Relaxed point defects in Ag2VAsO6 (P-1)

Each is one defect in a periodic cell, named by the atoms that it adds and removes. Nearby atoms may have rearranged, and its site needn't be the most stable one. Unless it was free, the lattice is the bulk crystal's, which may come from another functional.

O in place of one V atom (Ag20As10O61V9, charge -1), loosely relaxed in r2SCAN:
100
Lattice="3.2895 -6.6139 6.4372 9.5306 0.3044 -6.3708 9.7713 6.1699 6.3486" pbc="T T T"
O 9.74 0.205 -4.751
O 11.264 -3.854 -2.055
O 8.068 1.504 -2.142
O 11.384 2.532 -1.975
Ag 9.734 -2.183 -1.896
O 10.024 0.076 -1.84
O 3.409 0.175 -1.762
V 14.52 0.674 -1.706
O 6.12 0.031 -1.592
O 12.719 0.166 -1.541
Ag 12.773 -2.29 -1.39
As 4.819 0.955 -1.173
As 11.244 0.996 -1.229
O 14.624 1.848 -0.559
O 14.597 -1.133 -0.416
O 8.135 -1.674 -0.277
O 17.588 4.828 0.331
O 11.08 -5.05 0.471
O 4.69 1.185 0.533
O 11.175 1.233 0.479
O 4.681 -1.745 0.648
O 11.3 -1.715 0.61
Ag 12.865 -3.89 1.331
As 8.033 -1.099 1.281
As 1.616 -0.987 1.269
As 14.486 -0.91 1.262
Ag 12.903 2.456 1.298
Ag 6.398 -3.848 1.354
Ag 6.407 2.4 1.546
O 6.685 -0.077 1.562
V 11.233 -0.519 1.734
O 13.125 0.019 1.666
V 17.685 5.776 1.682
V 4.813 -0.537 1.751
O 9.36 -0.131 1.759
O 2.905 -0.076 1.883
O 15.798 -0.007 1.854
O 14.416 3.913 1.967
Ag 9.376 -4.046 2.067
O 14.408 -2.41 2.059
Ag 16.091 -3.857 2.229
Ag 9.82 2.588 2.247
O 7.884 -2.439 2.341
Ag 16.247 2.65 2.302
O 11.235 -4.999 2.937
O 17.761 4.663 2.911
O 4.917 -1.37 3.249
O 11.354 -1.347 3.228
O 4.904 1.24 3.182
O 11.286 1.241 3.182
O 17.712 1.243 3.208
O 11.328 4.984 3.181
O 17.737 -1.375 3.252
Ag 13.091 -2.543 4.2
Ag 12.874 3.732 4.217
Ag 6.355 -2.763 4.306
Ag 6.554 3.742 4.326
O 8.237 2.276 4.39
O 14.577 2.308 4.399
O 8.126 -4.099 4.564
O 6.849 -0.131 4.582
O 13.234 -0.119 4.627
O 19.641 -0.072 4.597
V 11.347 0.35 4.647
V 4.867 -6.009 4.715
O 9.497 -0.167 4.743
V 17.775 0.377 4.695
O 15.903 -0.128 4.763
O 11.431 -3.925 4.873
Ag 16.017 3.952 4.965
Ag 16.204 -2.664 5.122
As 8.148 0.778 5.177
As 14.549 0.811 5.177
As 20.957 0.858 5.15
Ag 9.768 3.716 5.153
Ag 9.596 -2.656 5.27
O 4.847 -4.799 5.829
O 11.385 1.512 5.807
O 11.384 -1.404 5.941
O 17.805 1.507 5.873
O 11.468 5.015 5.919
O 17.842 -1.362 5.965
O 8.085 0.977 6.866
O 14.49 1.011 6.87
O 8.099 -1.931 6.989
O 14.515 -1.906 6.989
As 11.357 -1.219 7.635
As 17.77 -1.182 7.663
Ag 9.77 2.191 7.864
O 10.001 -0.296 8.081
O 16.42 -0.241 8.074
V 8.125 -0.781 8.17
V 14.551 -0.749 8.153
O 12.668 -0.308 8.197
O 19.101 -0.304 8.236
O 11.313 -2.751 8.36
O 11.34 3.664 8.354
Ag 13.08 2.317 8.575
O 14.56 0.986 9.555
O 12.791 -0.397 11.145

O in place of one V atom (Ag20As10O61V9, charge -3), loosely relaxed in r2SCAN:
100
Lattice="3.2895 -6.6139 6.4372 9.5306 0.3044 -6.3708 9.7713 6.1699 6.3486" pbc="T T T"
O 9.804 0.213 -4.575
V 7.918 -0.297 -4.518
O 11.259 -3.882 -2.013
Ag 9.612 -2.345 -2.022
O 8.007 1.425 -1.966
O 11.362 2.43 -2.047
O 5.908 -0.211 -1.754
O 10.103 -0.128 -1.742
O 3.261 0.02 -1.651
V 14.522 0.661 -1.741
O 12.758 0.122 -1.578
As 4.737 0.832 -1.277
As 11.254 0.921 -1.257
Ag 12.753 -2.356 -1.235
O 14.624 1.819 -0.572
O 14.603 -1.172 -0.414
O 8.214 -1.731 -0.222
O 4.749 1.153 0.433
O 11.148 -5.033 0.516
O 11.244 1.232 0.451
O 17.672 4.921 0.464
O 4.727 -1.759 0.644
O 11.344 -1.714 0.665
Ag 6.676 2.396 0.738
Ag 12.938 2.467 1.24
As 14.495 5.409 1.201
As 8.088 -1.067 1.298
As 1.621 -0.989 1.317
As 14.528 -0.924 1.263
Ag 6.57 -3.975 1.506
O 6.731 -0.039 1.494
V 4.867 -0.516 1.703
V 11.283 -0.473 1.739
O 9.393 -0.055 1.724
O 13.181 0.017 1.682
Ag 12.805 -3.864 1.821
O 2.961 -0.071 1.814
O 15.839 0.026 1.785
O 14.452 3.886 1.944
O 14.499 -2.4 2.086
Ag 16.135 -3.885 2.202
Ag 9.792 2.592 2.217
Ag 9.511 -3.897 2.253
O 7.929 -2.348 2.422
Ag 16.319 2.713 2.35
O 11.201 -5.079 3.013
O 17.704 4.723 3.035
O 17.699 -1.368 3.22
O 4.988 -1.335 3.214
O 17.724 1.237 3.226
O 4.935 1.254 3.168
O 11.322 1.32 3.173
O 11.253 4.895 3.153
O 11.321 -1.263 3.254
Ag 6.336 3.517 3.884
Ag 12.893 3.753 4.192
Ag 6.256 -2.852 4.303
O 7.948 -4.269 4.408
Ag 13.014 -2.538 4.388
O 8.122 2.326 4.381
O 14.596 2.33 4.41
O 6.862 -0.145 4.605
O 13.225 -0.049 4.63
O 15.873 -0.136 4.724
O 19.611 -0.086 4.666
O 9.49 -0.049 4.692
V 17.763 0.338 4.702
V 11.356 0.436 4.655
Ag 9.443 -2.453 4.753
O 11.26 -3.916 5.039
Ag 16.085 -2.665 5.09
Ag 16.129 3.787 5.134
As 8.118 0.83 5.174
As 14.559 0.834 5.196
As 20.934 0.84 5.217
Ag 9.635 3.713 5.21
O 11.361 1.606 5.809
O 4.728 -4.843 5.866
O 17.769 -1.404 5.94
O 11.383 -1.253 5.932
O 17.732 1.467 5.884
O 11.334 4.973 5.973
O 8.182 -1.881 6.944
O 8.125 1.026 6.864
O 14.538 1.03 6.885
O 14.468 -1.875 6.951
As 11.366 -1.164 7.61
Ag 9.809 2.219 7.925
V 8.155 -0.753 8.134
O 10.021 -0.255 8.134
O 16.409 -0.315 8.117
V 14.532 -0.77 8.173
O 12.673 -0.269 8.22
O 19.069 -0.265 8.181
O 11.306 -2.728 8.268
O 11.434 3.656 8.398
Ag 13.211 2.387 8.686
O 14.572 0.921 9.589
O 12.727 -0.441 11.115
V 14.549 0.106 11.123

O in place of one V atom (Ag20As10O61V9, charge -2, atomic moments summing to 0.9 μB), loosely relaxed in r2SCAN:
100
Lattice="3.2895 -6.6139 6.4372 9.5306 0.3044 -6.3708 9.7713 6.1699 6.3486" pbc="T T T"
O 9.775 0.195 -4.66
O 11.268 -3.878 -2.023
Ag 9.675 -2.27 -1.97
O 8.01 1.424 -2.035
O 11.354 2.486 -1.992
O 10.048 -0.015 -1.767
O 6.012 -0.09 -1.685
O 3.33 0.075 -1.695
V 14.515 0.666 -1.723
O 12.732 0.145 -1.565
Ag 12.762 -2.335 -1.279
As 4.775 0.892 -1.241
As 11.247 0.961 -1.231
O 14.62 1.831 -0.562
O 14.591 -1.16 -0.412
O 8.179 -1.703 -0.244
O 17.646 4.84 0.396
O 11.129 -5.067 0.499
O 4.722 1.175 0.473
O 11.231 1.231 0.481
O 4.718 -1.75 0.645
O 11.316 -1.715 0.643
Ag 6.452 2.473 1.117
As 14.491 5.42 1.213
As 8.068 -1.071 1.291
As 1.628 -0.994 1.293
As 14.512 -0.927 1.267
Ag 12.938 2.454 1.285
Ag 6.5 -3.898 1.424
O 6.714 -0.046 1.526
Ag 12.849 -3.892 1.572
V 4.852 -0.521 1.722
V 11.26 -0.496 1.742
O 9.383 -0.075 1.737
O 13.157 0.002 1.693
V 17.695 5.806 1.74
O 2.94 -0.069 1.836
O 15.824 0.007 1.812
O 14.447 3.902 1.961
Ag 9.431 -3.987 2.112
O 14.467 -2.412 2.08
Ag 9.795 2.572 2.236
Ag 16.131 -3.857 2.265
Ag 16.279 2.668 2.327
O 7.924 -2.371 2.396
O 11.227 -5.038 3.006
O 17.73 4.691 2.973
O 17.715 -1.361 3.246
O 4.954 -1.347 3.229
O 11.318 -1.305 3.246
O 4.924 1.249 3.177
O 17.728 1.247 3.221
O 11.313 1.288 3.192
O 11.29 4.929 3.164
Ag 6.393 3.61 4.077
Ag 12.887 3.742 4.196
Ag 6.266 -2.837 4.277
Ag 13.04 -2.527 4.317
O 8.152 2.313 4.4
O 14.584 2.322 4.408
O 8.017 -4.195 4.462
O 6.851 -0.143 4.607
O 13.225 -0.075 4.647
O 19.625 -0.089 4.64
O 9.487 -0.082 4.71
O 15.885 -0.127 4.738
V 11.352 0.406 4.668
V 17.77 0.356 4.697
Ag 9.466 -2.48 4.807
O 11.318 -4.017 5.03
Ag 16.089 3.856 5.043
Ag 16.132 -2.665 5.124
As 8.119 0.813 5.183
As 14.556 0.828 5.193
As 20.951 0.832 5.185
Ag 9.713 3.695 5.165
O 4.774 -4.838 5.849
O 11.361 1.569 5.828
O 11.375 -1.327 5.917
O 17.765 1.48 5.884
O 11.397 4.978 5.946
O 17.801 -1.388 5.953
O 8.111 0.997 6.874
O 14.526 1.025 6.885
O 8.154 -1.921 6.979
O 14.504 -1.888 6.964
As 11.36 -1.2 7.601
Ag 9.793 2.2 7.929
V 8.146 -0.769 8.147
O 10.018 -0.284 8.11
O 16.422 -0.28 8.109
V 14.543 -0.762 8.163
O 12.671 -0.305 8.199
O 19.099 -0.288 8.191
O 11.305 -2.754 8.287
O 11.402 3.659 8.386
Ag 13.158 2.352 8.644
O 14.567 0.941 9.574
O 12.759 -0.44 11.124
V 14.594 0.117 11.095

O in place of one As atom (Ag20As9O61V10, charge +1), loosely relaxed in r2SCAN:
100
Lattice="3.2895 -6.6139 6.4372 9.5306 0.3044 -6.3708 9.7713 6.1699 6.3486" pbc="T T T"
O 9.778 0.276 -4.74
O 7.991 -1.108 -3.142
Ag 9.318 -2.645 -2.332
O 11.443 2.471 -1.907
O 11.221 -3.721 -1.846
O 9.926 0.148 -1.807
O 3.504 0.245 -1.797
O 12.591 -0.056 -1.703
V 14.488 0.5 -1.657
V 8.083 0.677 -1.733
O 6.189 0.256 -1.63
Ag 12.812 -2.377 -1.255
As 11.3 0.927 -1.206
O 14.489 -1.256 -0.821
O 8.176 1.872 -0.611
O 8.102 -1.083 -0.48
O 14.429 1.696 -0.531
O 4.748 -1.464 0.295
O 11.083 -5.158 0.511
O 11.329 1.021 0.497
O 4.707 1.379 0.504
O 17.703 4.724 0.569
O 11.199 -1.901 0.731
As 1.614 -0.955 1.212
As 8.009 -0.961 1.217
Ag 6.47 2.583 1.178
Ag 6.399 -3.861 1.265
Ag 12.626 -3.86 1.361
Ag 12.555 2.662 1.468
O 6.682 0.014 1.63
O 14.117 -1.368 1.718
V 4.824 -0.551 1.682
O 13.18 -0.393 1.703
V 17.68 5.892 1.713
V 11.181 -0.655 1.824
V 17.577 -0.446 1.754
O 2.926 -0.054 1.785
O 9.362 -0.104 1.807
O 15.96 0.053 1.818
Ag 15.467 2.059 1.82
O 7.939 -2.473 1.962
O 14.344 3.934 1.99
Ag 9.537 -3.972 2.242
Ag 15.888 -3.957 2.237
Ag 9.687 2.448 2.248
O 13.835 -2.496 2.445
O 4.885 -1.688 2.892
O 11.347 1.161 3.069
O 11.266 -5.1 3.202
O 4.835 1.013 3.199
O 17.753 1.314 3.239
O 11.377 5.061 3.206
O 11.271 -1.43 3.328
O 17.733 -1.34 3.265
Ag 6.415 3.602 3.914
O 8.149 2.322 4.334
O 14.707 2.323 4.288
O 8.129 -3.938 4.523
O 19.71 -0.076 4.541
Ag 13.081 3.901 4.455
O 6.857 -0.16 4.638
O 13.276 -0.024 4.553
V 11.398 0.429 4.644
V 17.805 0.379 4.649
V 4.921 -5.939 4.707
Ag 13.287 -2.396 4.758
O 15.939 -0.136 4.779
O 9.537 -0.041 4.763
Ag 9.897 -2.586 4.885
Ag 9.686 3.836 4.987
Ag 16.189 3.838 4.987
Ag 16.358 -2.741 5.085
As 14.615 0.854 5.14
As 8.134 0.834 5.157
As 20.951 0.874 5.158
As 8.105 -5.487 5.262
Ag 6.626 -2.626 5.275
O 11.448 1.692 5.678
O 4.96 -4.738 5.853
O 11.519 -1.259 5.946
O 17.889 1.491 5.861
O 11.45 5.066 5.857
O 17.923 -1.399 5.95
O 8.069 1.089 6.838
O 14.466 1.073 6.823
O 8.06 -1.953 6.91
O 14.451 -1.905 7.031
As 17.774 -1.181 7.628
As 11.382 -1.107 7.648
Ag 9.837 2.231 7.602
O 9.994 -0.215 8.003
O 16.415 -0.229 8.003
V 14.551 -0.709 8.168
O 19.09 -0.296 8.239
O 11.357 -2.668 8.327
O 12.693 -0.212 8.257
O 11.352 3.679 8.281
Ag 13.199 2.485 8.674
O 14.62 1.056 9.559
O 12.842 -0.28 11.148

O in place of one As atom (Ag20As9O61V10, charge -1), loosely relaxed in r2SCAN:
100
Lattice="3.2895 -6.6139 6.4372 9.5306 0.3044 -6.3708 9.7713 6.1699 6.3486" pbc="T T T"
O 9.797 0.22 -4.727
O 7.988 -1.148 -3.174
Ag 9.305 -2.661 -2.304
O 11.281 2.604 -2.154
O 11.165 -3.847 -1.948
O 3.487 0.112 -1.781
O 9.918 0.173 -1.849
V 8.046 0.582 -1.766
O 6.169 0.059 -1.668
V 14.405 0.717 -1.727
O 12.577 0.199 -1.59
As 11.18 1.149 -1.267
Ag 12.526 -2.278 -1.185
As 4.826 1.004 -1.245
O 8.053 1.76 -0.623
O 14.419 1.917 -0.606
O 14.417 -1.431 -0.443
O 8.112 -1.138 -0.45
O 4.778 1.222 0.445
O 11.041 1.41 0.39
O 11.149 -5.158 0.518
O 17.688 4.715 0.535
O 11.201 -1.751 0.625
O 4.779 -1.755 0.68
O 14.487 -1.357 0.963
As 1.653 -0.981 1.235
As 8.071 -0.943 1.252
Ag 6.568 2.425 1.259
Ag 6.475 -3.935 1.428
Ag 12.87 -3.938 1.43
O 14.566 -2.574 1.552
O 12.869 0.108 1.586
Ag 12.985 2.27 1.578
V 11.302 -0.488 1.735
O 6.677 -0.042 1.677
V 17.686 5.876 1.686
V 4.821 -0.546 1.792
V 17.578 -0.411 1.773
O 2.954 -0.046 1.788
O 9.358 -0.007 1.796
O 15.989 0.13 1.865
O 8.011 -2.449 2.021
Ag 15.778 2.256 2.04
Ag 9.673 2.51 2.134
O 14.385 3.965 2.057
Ag 9.774 -3.788 2.193
O 11.241 -5.155 3.194
O 4.849 1.257 3.172
O 11.192 1.277 3.211
O 11.338 5.012 3.184
O 4.872 -1.357 3.29
O 11.327 -1.345 3.295
O 17.73 -1.285 3.309
O 17.793 1.372 3.321
Ag 12.93 -2.592 3.998
Ag 6.457 3.689 4.084
Ag 12.868 3.72 4.244
O 8.123 2.264 4.334
O 8.185 -4.109 4.402
O 14.622 2.362 4.453
O 13.233 -0.043 4.565
V 11.325 0.354 4.645
O 19.66 -0.141 4.651
V 17.777 0.381 4.699
O 9.431 -0.15 4.753
O 6.722 -0.12 4.756
O 15.904 -0.08 4.763
Ag 6.683 -2.599 4.974
Ag 9.784 -2.643 5.002
Ag 9.689 3.758 4.965
Ag 16.134 -2.619 5.058
Ag 16.193 3.744 5.139
As 8.098 0.804 5.191
As 14.539 0.834 5.191
As 20.948 0.814 5.173
O 11.395 1.505 5.822
O 4.892 -4.906 5.869
O 11.432 -1.368 5.94
O 17.842 1.456 5.949
O 11.448 4.974 5.89
O 17.819 -1.429 5.982
O 14.482 1.01 6.885
O 8.127 1.097 6.861
O 8.065 -1.963 6.99
O 14.564 -1.911 6.985
As 11.342 -1.149 7.628
As 17.767 -1.177 7.657
Ag 9.936 2.196 7.662
V 14.549 -0.744 8.129
O 10.007 -0.215 8.063
O 16.423 -0.223 8.078
O 12.695 -0.287 8.196
O 19.111 -0.291 8.194
O 11.296 -2.665 8.388
O 11.415 3.688 8.368
Ag 7.019 -3.735 8.481
Ag 13.191 2.426 8.743
O 14.625 1.026 9.585
V 14.671 0.125 11.041
O 12.803 -0.378 11.106

O in place of one As atom (Ag20As9O61V10, charge -3), relaxed in r2SCAN:
100
Lattice="3.2895 -6.6139 6.4372 9.5306 0.3044 -6.3708 9.7713 6.1699 6.3486" pbc="T T T"
O 9.781 0.227 -4.728
O 7.982 -1.139 -3.168
Ag 9.381 -2.56 -2.242
O 11.244 2.605 -2.146
O 11.142 -3.891 -1.964
O 3.498 0.018 -1.811
O 9.876 0.186 -1.846
O 6.169 0.016 -1.666
V 8.02 0.588 -1.75
V 14.392 0.561 -1.698
O 12.505 0.162 -1.614
As 4.809 0.959 -1.286
As 11.158 1.149 -1.261
Ag 12.49 -2.31 -1.197
O 14.428 -1.357 -0.751
O 8.015 1.758 -0.598
O 14.427 1.785 -0.61
O 8.123 -1.133 -0.42
O 4.757 1.235 0.389
O 11.028 1.411 0.394
O 11.165 -5.125 0.541
O 4.739 -1.674 0.521
O 11.047 -1.67 0.644
O 17.656 4.751 0.555
O 14.677 -1.304 0.719
Ag 12.911 -3.832 1.239
As 1.623 -0.988 1.231
Ag 6.509 2.456 1.221
O 14.672 -2.577 1.256
As 8.067 -0.908 1.281
As 14.483 5.423 1.258
Ag 6.54 -3.983 1.563
O 6.645 -0.036 1.647
O 12.838 0.083 1.609
Ag 13.408 2.114 1.605
V 4.795 -0.549 1.727
V 11.264 -0.413 1.747
O 2.924 -0.045 1.749
V 17.668 5.917 1.706
V 17.551 -0.348 1.853
O 9.296 0.083 1.856
O 16.018 0.252 2.006
O 8.045 -2.416 2.051
Ag 9.705 2.565 2.061
O 14.469 3.966 2.117
Ag 10.052 -3.492 2.263
Ag 16.24 2.572 2.318
O 4.842 -1.487 3.131
O 11.204 -5.156 3.215
O 4.799 1.113 3.169
O 11.306 4.95 3.168
O 11.284 -1.29 3.333
O 11.189 1.33 3.266
O 17.715 -1.257 3.405
O 17.885 1.403 3.429
Ag 12.922 -2.597 3.856
Ag 6.339 3.576 3.992
Ag 12.778 3.591 4.148
O 8.184 -4.187 4.303
O 8.089 2.285 4.327
O 14.607 2.369 4.518
Ag 6.538 -2.764 4.628
O 13.24 -0.051 4.592
O 19.664 -0.191 4.744
O 6.764 -0.139 4.687
V 11.317 0.351 4.656
O 9.431 -0.116 4.771
O 15.908 -0.066 4.81
V 17.796 0.354 4.767
Ag 16.117 -2.598 4.967
Ag 9.649 3.738 4.961
Ag 9.553 -2.546 5.113
As 8.074 0.818 5.182
As 14.535 0.832 5.231
As 20.947 0.798 5.2
Ag 16.203 3.716 5.234
O 4.976 -5.013 5.872
O 11.416 1.464 5.882
O 11.416 4.914 5.89
O 17.798 -1.463 6.027
O 11.378 -1.379 5.971
O 17.831 1.406 6.046
O 8.114 1.123 6.849
O 14.493 1.013 6.927
O 14.556 -1.885 6.95
O 8.048 -1.868 7.054
Ag 9.935 2.208 7.643
As 11.311 -1.136 7.651
V 14.529 -0.757 8.131
O 16.414 -0.26 8.118
O 10.021 -0.171 8.137
O 12.691 -0.303 8.206
O 19.097 -0.262 8.207
O 11.262 -2.656 8.413
O 11.398 3.692 8.389
Ag 6.984 -3.801 8.532
Ag 13.234 2.458 8.769
O 14.624 0.96 9.59
V 14.679 0.036 11.041
O 12.793 -0.402 11.128

O in place of one As atom (Ag20As9O61V10, charge -5), loosely relaxed in r2SCAN:
100
Lattice="3.2895 -6.6139 6.4372 9.5306 0.3044 -6.3708 9.7713 6.1699 6.3486" pbc="T T T"
O 9.783 0.328 -4.752
V 7.89 -0.154 -4.668
Ag 13.135 2.58 -3.713
O 7.996 -1.098 -3.233
O 11.201 -3.829 -2.04
O 3.461 0.153 -1.898
Ag 9.683 -2.206 -1.807
O 6.114 0.129 -1.76
O 9.794 0.254 -1.783
V 7.932 0.656 -1.753
O 11.031 2.721 -1.813
O 12.416 0.298 -1.617
V 14.441 0.494 -1.636
Ag 12.604 -2.251 -1.243
As 11.079 1.187 -1.139
O 14.519 1.878 -0.658
O 7.887 1.843 -0.626
O 8.085 -1.065 -0.487
O 4.644 -1.536 0.025
O 4.707 1.248 0.382
O 11.141 -5.03 0.482
O 10.979 1.339 0.542
O 17.687 4.888 0.483
O 10.949 -1.559 0.558
Ag 12.921 -3.831 1.153
As 1.533 -1.003 1.184
As 8.095 -0.95 1.242
As 14.491 5.426 1.238
O 14.541 -2.53 1.268
Ag 6.264 2.581 1.276
V 4.771 -0.848 1.548
O 12.943 -0.076 1.513
O 6.574 -0.275 1.561
V 11.327 -0.325 1.675
O 2.927 -0.243 1.732
Ag 14.335 1.644 1.662
O 8.205 -2.527 1.829
V 17.532 -0.341 1.785
O 15.933 0.039 1.779
O 9.205 0.103 1.905
Ag 6.515 -3.967 2.086
Ag 9.615 2.582 2.07
O 14.489 3.978 2.101
Ag 10.251 -3.345 2.275
O 4.812 -2.194 2.52
O 15.149 -2.412 2.565
Ag 16.583 3.099 2.605
O 4.834 0.603 3.03
O 11.203 -5.122 3.174
O 17.751 1.338 3.245
O 11.249 1.397 3.188
O 11.331 4.977 3.156
O 11.248 -1.177 3.291
O 17.759 -1.207 3.338
Ag 12.955 -2.459 3.706
Ag 6.017 3.361 4.049
O 8.03 2.365 4.328
Ag 13.07 3.847 4.312
O 8.034 -4.024 4.394
O 14.731 2.311 4.422
O 13.249 -0.025 4.508
O 6.86 -0.147 4.629
V 17.767 0.346 4.639
V 11.354 0.451 4.596
O 19.645 -0.099 4.674
O 15.9 -0.159 4.762
O 9.501 0.029 4.788
Ag 9.639 3.797 4.808
Ag 9.63 -2.494 4.948
As 8.056 -5.549 5.143
As 8.078 0.877 5.147
As 20.933 0.867 5.145
Ag 16.077 -2.621 5.174
As 14.564 0.8 5.178
O 4.838 -1.393 5.336
Ag 16.326 3.47 5.545
O 4.968 -4.903 5.784
O 11.513 1.569 5.822
O 11.361 4.953 5.841
Ag 6.465 -2.865 5.882
O 11.404 -1.319 5.926
O 17.734 1.473 5.865
O 17.842 -1.431 6.002
O 8.037 1.14 6.828
O 14.518 -1.897 6.943
O 14.477 1.002 6.861
O 8.263 -1.841 6.965
Ag 9.769 2.277 7.504
As 11.274 -1.114 7.603
V 14.531 -0.756 8.11
O 16.41 -0.251 8.06
O 10.033 -0.086 8.078
O 12.677 -0.325 8.192
O 19.086 -0.207 8.161
O 11.176 -2.634 8.363
O 11.144 3.695 8.355
Ag 12.893 2.21 8.453
O 14.552 0.976 9.507
V 14.647 0.095 10.976
O 12.764 -0.354 11.095

O in place of one As atom (Ag20As9O61V10, charge -2, atomic moments summing to 0.9 μB), loosely relaxed in r2SCAN:
100
Lattice="3.2895 -6.6139 6.4372 9.5306 0.3044 -6.3708 9.7713 6.1699 6.3486" pbc="T T T"
O 9.788 0.24 -4.716
O 7.985 -1.119 -3.159
Ag 9.38 -2.559 -2.239
O 11.246 2.595 -2.112
O 11.143 -3.899 -1.976
O 3.483 0.055 -1.778
O 9.905 0.165 -1.82
V 14.391 0.676 -1.756
O 6.165 0.073 -1.672
V 8.039 0.589 -1.749
O 12.555 0.171 -1.631
As 4.797 0.995 -1.264
Ag 12.458 -2.297 -1.194
As 11.185 1.132 -1.241
O 14.421 -1.454 -0.649
O 8.061 1.748 -0.586
O 14.399 1.879 -0.64
O 8.098 -1.148 -0.448
O 4.78 1.224 0.425
O 11.116 1.356 0.422
O 11.158 -5.136 0.534
O 4.766 -1.705 0.579
O 11.111 -1.746 0.643
O 17.671 4.74 0.565
O 14.703 -1.348 0.708
As 1.625 -0.979 1.231
Ag 12.878 -3.858 1.35
As 8.076 -0.919 1.251
Ag 6.609 2.405 1.277
As 14.482 5.417 1.258
Ag 6.54 -3.982 1.427
O 14.63 -2.524 1.381
O 12.909 -0.026 1.634
Ag 13.451 2.043 1.61
V 4.796 -0.516 1.707
V 11.317 -0.484 1.75
O 2.937 -0.037 1.742
O 6.667 -0.038 1.655
V 17.669 5.919 1.699
O 9.337 0.034 1.808
V 17.54 -0.343 1.852
O 8.026 -2.43 2.024
O 16.005 0.253 1.994
Ag 9.734 2.528 2.037
O 14.47 3.95 2.101
Ag 9.938 -3.582 2.346
Ag 16.277 2.61 2.322
O 4.82 1.234 3.145
O 11.247 -5.136 3.22
O 4.851 -1.371 3.192
O 11.206 1.26 3.232
O 11.297 4.98 3.181
O 11.282 -1.351 3.332
O 17.708 -1.247 3.404
O 17.879 1.409 3.41
Ag 12.887 -2.632 3.977
Ag 6.396 3.637 4.029
Ag 12.733 3.577 4.09
Ag 6.463 -2.669 4.169
O 8.102 2.266 4.317
O 8.136 -4.122 4.385
O 14.551 2.371 4.509
O 13.221 -0.075 4.62
V 11.295 0.319 4.65
O 9.398 -0.157 4.739
O 19.656 -0.189 4.73
O 6.715 -0.121 4.713
O 15.898 -0.047 4.799
V 17.791 0.365 4.756
Ag 16.097 -2.565 4.97
Ag 9.667 3.723 4.963
Ag 16.153 3.751 5.143
Ag 9.542 -2.576 5.219
As 8.073 0.808 5.179
As 14.515 0.832 5.222
As 20.942 0.792 5.194
O 11.355 1.461 5.846
O 4.91 -4.984 5.893
O 11.413 4.931 5.893
O 11.366 -1.39 5.981
O 17.792 -1.443 6.023
O 17.846 1.42 6.031
O 8.12 1.105 6.845
O 14.493 1.016 6.921
O 14.546 -1.893 6.968
O 8.013 -1.886 7.067
As 11.323 -1.138 7.666
Ag 9.939 2.196 7.67
V 14.535 -0.75 8.131
O 16.415 -0.26 8.125
O 10.017 -0.188 8.137
O 12.694 -0.27 8.192
O 19.1 -0.267 8.209
O 11.315 -2.65 8.44
O 11.397 3.707 8.397
Ag 7.065 -3.69 8.487
Ag 13.149 2.371 8.713
O 14.619 0.996 9.607
O 12.788 -0.405 11.114
V 14.663 0.072 11.054

O in place of one As atom (Ag20As9O61V10, charge -4, atomic moments summing to 0.9 μB), loosely relaxed in r2SCAN:
100
Lattice="3.2895 -6.6139 6.4372 9.5306 0.3044 -6.3708 9.7713 6.1699 6.3486" pbc="T T T"
O 9.782 0.373 -4.762
V 7.904 -0.153 -4.699
Ag 13.345 2.761 -3.643
O 7.997 -1.081 -3.253
O 11.193 -3.831 -2.076
O 11.085 2.711 -1.876
Ag 9.664 -2.208 -1.842
O 3.424 0.191 -1.844
O 6.093 0.175 -1.778
O 9.793 0.264 -1.819
V 7.923 0.667 -1.777
O 12.415 0.263 -1.714
V 14.414 0.479 -1.594
Ag 12.632 -2.301 -1.325
As 11.102 1.161 -1.191
O 14.334 -1.09 -0.918
O 14.438 1.836 -0.603
O 7.918 1.857 -0.649
O 8.062 -1.038 -0.527
O 4.675 -1.49 0.066
O 11.12 -5.035 0.445
O 4.713 1.34 0.379
O 11.059 1.301 0.491
O 17.712 4.882 0.467
O 10.965 -1.644 0.557
Ag 12.761 -3.704 1.245
As 1.548 -0.949 1.189
As 8.082 -0.904 1.201
Ag 6.409 2.526 1.239
As 14.502 5.43 1.254
O 14.684 -2.775 1.355
O 12.967 -0.194 1.527
V 4.77 -0.77 1.578
O 6.59 -0.184 1.562
V 11.343 -0.405 1.66
O 2.936 -0.152 1.707
O 15.923 -0.019 1.746
Ag 14.3 1.594 1.733
O 8.123 -2.494 1.766
V 17.536 -0.361 1.774
O 9.245 0.098 1.847
Ag 9.708 2.576 2.029
O 14.501 3.974 2.105
Ag 6.459 -3.933 2.156
Ag 10.018 -3.485 2.273
O 15.135 -2.344 2.54
O 4.789 -2.096 2.577
Ag 16.571 3.089 2.649
O 4.869 0.661 3.08
O 11.278 1.34 3.15
O 11.208 -5.096 3.152
O 17.718 1.308 3.239
O 11.323 4.984 3.174
O 11.228 -1.24 3.285
O 17.741 -1.242 3.332
Ag 12.78 -2.583 3.937
Ag 6.229 3.524 4.002
O 8.008 -4.011 4.344
O 8.051 2.348 4.347
Ag 13.054 3.863 4.321
O 14.695 2.3 4.419
O 13.234 -0.058 4.52
V 17.738 0.332 4.646
V 11.347 0.429 4.583
O 6.839 -0.164 4.688
O 19.624 -0.103 4.655
O 15.88 -0.181 4.752
O 9.489 0.014 4.762
Ag 9.71 3.759 4.785
Ag 9.593 -2.469 4.938
As 8.041 -5.513 5.147
As 20.917 0.867 5.11
As 14.548 0.784 5.173
As 8.075 0.86 5.167
Ag 16.11 -2.716 5.352
Ag 16.293 3.45 5.59
Ag 6.486 -2.797 5.721
O 4.827 -4.85 5.773
O 11.495 1.573 5.784
O 11.357 5.003 5.844
O 11.394 -1.329 5.932
O 17.719 1.468 5.856
O 17.834 -1.432 6.014
O 8.066 1.125 6.848
O 14.492 0.991 6.858
O 8.268 -1.888 6.988
O 14.524 -1.914 6.97
Ag 9.799 2.28 7.538
As 11.294 -1.116 7.61
V 14.545 -0.755 8.125
O 16.42 -0.253 8.09
O 19.1 -0.197 8.148
O 10.04 -0.11 8.095
O 12.694 -0.305 8.174
O 11.178 3.741 8.347
O 11.255 -2.64 8.372
Ag 12.903 2.219 8.354
O 14.548 0.991 9.512
V 14.61 0.13 10.994
O 12.743 -0.366 11.055
